Relaxed crystal structures

Rb2RuCl4F2 (C2/m), relaxed in r2SCAN+rVV10:
{"group": "C2/m", "cell": {"a": 9.079, "b": 9.845, "c": 6.661, "beta": 132.64}, "sites": [["Rb", "4g", 0, 0.2164, 0], ["Ru", "2c", 0, 0, 0.5], ["Cl", "4h", 0, 0.2389, 0.5], ["Cl", "4i", 0.2806, 0, 0.9715], ["F", "4i", 0.1637, 0, 0.4189]]}

RbRu2P2 (I4/mmm), relaxed in r2SCAN+rVV10:
{"group": "I4/mmm", "cell": {"a": 4.017, "c": 12.984}, "sites": [["Rb", "2a", 0, 0, 0], ["Ru", "4d", 0, 0.5, 0.25], ["P", "4e", 0, 0, 0.3356]]}

RbRuO4 (I41/a), relaxed in r2SCAN+rVV10:
{"group": "I4_1/a", "origin": 2, "cell": {"a": 5.779, "c": 12.93}, "sites": [["Ru", "4a", 0, 0.25, 0.125], ["Rb", "4b", 0, 0.25, 0.625], ["O", "16f", 0.1144, 0.0276, 0.1976]]}

RbRu3O6 (Cmcm), relaxed in r2SCAN+rVV10:
{"group": "Cmcm", "cell": {"a": 8.885, "b": 5.128, "c": 13.48}, "sites": [["Ru", "4a", 0, 0, 0], ["Ru", "8e", 0.3328, 0, 0], ["O", "8f", 0, 0.333, 0.0802], ["O", "16h", 0.3331, 0.3336, 0.0806], ["Rb", "4c", 0, 0.6657, 0.25]]}

RbRu3O6 (P-1), relaxed in r2SCAN+rVV10:
{"group": "P-1", "cell": {"a": 4.801, "b": 9.278, "c": 7.408, "alpha": 114.32, "beta": 96.2, "gamma": 87.13}, "sites": [["Ru", "2i", 0.771, 0.2404, -0.0081], ["Ru", "2i", 0.7799, 0.5759, -0.0048], ["Ru", "2i", 0.7864, 0.9135, 0.0014], ["O", "2i", 0.1132, 0.3116, 0.1758], ["O", "2i", 0.1206, 0.648, 0.1828], ["O", "2i", 0.1267, 0.9838, 0.1859], ["O", "2i", 0.6208, 0.7971, 0.1411], ["O", "2i", 0.6052, 0.1278, 0.1373], ["O", "2i", 0.6114, 0.4586, 0.1368], ["Rb", "2i", 0.6143, 0.7408, 0.4866]]}

RuO2 (P21/m), no spin, relaxed in r2SCAN+rVV10:
{"group": "P2_1/m", "cell": {"a": 4.58, "b": 3.065, "c": 4.728, "beta": 91.78}, "sites": [["Ru", "2e", 0.0019, 0.25, 0.2844], ["O", "2e", 0.1992, 0.25, 0.9122], ["O", "2e", 0.7331, 0.25, 0.5913]]}

RbRu3O5N (P21/m), relaxed in r2SCAN+rVV10:
{"group": "P2_1/m", "cell": {"a": 4.759, "b": 9.185, "c": 6.81, "beta": 94.1}, "sites": [["Ru", "2e", 0.7834, 0.25, -0.0032], ["Ru", "4f", 0.7908, 0.5839, -0.0007], ["N", "2e", 0.1042, 0.25, 0.1825], ["O", "4f", 0.119, 0.5835, 0.1852], ["O", "2e", 0.6217, 0.75, 0.1413], ["O", "4f", 0.6019, 0.0839, 0.1359], ["Rb", "2e", 0.6071, 0.25, 0.4837]]}

RbGaRu2O6 (P21/m), relaxed in r2SCAN+rVV10:
{"group": "P2_1/m", "cell": {"a": 4.971, "b": 9.011, "c": 6.834, "beta": 101.03}, "sites": [["Ga", "2e", 0.7117, 0.25, -0.0058], ["Ru", "4f", 0.7908, 0.5737, 0.001], ["O", "2e", 0.0843, 0.25, 0.1429], ["O", "4f", 0.1553, 0.5903, 0.1776], ["O", "2e", 0.6667, 0.75, 0.1451], ["O", "4f", 0.6051, 0.0823, 0.1426], ["Rb", "2e", 0.5229, 0.25, 0.4843]]}

RbGaRu2O6 (P21/m), no spin, relaxed in r2SCAN+rVV10:
{"group": "P2_1/m", "cell": {"a": 4.945, "b": 9.056, "c": 6.814, "beta": 100.35}, "sites": [["Ga", "2e", 0.7124, 0.25, -0.0121], ["Ru", "4f", 0.7927, 0.5739, 0.0018], ["O", "2e", 0.0891, 0.25, 0.1435], ["O", "4f", 0.1527, 0.5897, 0.1803], ["O", "2e", 0.6682, 0.75, 0.1453], ["O", "4f", 0.6031, 0.0825, 0.1376], ["Rb", "2e", 0.5282, 0.25, 0.4822]]}

RbCuRu2O6 (Cmcm), relaxed in r2SCAN+rVV10:
{"group": "Cmcm", "cell": {"a": 8.298, "b": 5.403, "c": 13.478}, "sites": [["Cu", "4a", 0, 0, 0], ["Ru", "8e", 0.3531, 0, 0], ["O", "8f", 0, 0.3659, 0.0988], ["O", "16h", 0.3361, 0.328, 0.0675], ["Rb", "4c", 0, 0.7709, 0.25]]}

RbCuRu2O6 (P-1), relaxed in r2SCAN+rVV10:
{"group": "P-1", "cell": {"a": 4.931, "b": 4.953, "c": 6.807, "alpha": 102.44, "beta": 91.04, "gamma": 113.64}, "sites": [["Cu", "1a", 0, 0, 0], ["Ru", "2i", 0.3556, 0.65, 0.001], ["O", "2i", 0.404, 0.4361, 0.2016], ["O", "2i", 0.6866, 0.0416, 0.1404], ["O", "2i", 0.0167, 0.715, 0.1371], ["Rb", "1g", 0, 0.5, 0.5]]}

RbRuF6 (R-3), relaxed in r2SCAN+rVV10:
{"group": "R-3", "cell": {"a": 7.455, "c": 7.428}, "sites": [["Ru", "3a", 0, 0, 0], ["Rb", "3b", 0, 0, 0.5], ["F", "18f", 0.1705, 0.9469, 0.1482]]}

RbRu(CN)3 (Fm-3m), relaxed in r2SCAN+rVV10:
{"group": "Fm-3m", "cell": {"a": 10.346}, "sites": [["Ru", "4a", 0, 0, 0], ["Ru", "4b", 0.5, 0.5, 0.5], ["Rb", "8c", 0.25, 0.25, 0.25], ["C", "24e", 0.194, 0, 0], ["N", "24e", 0.3069, 0, 0]]}
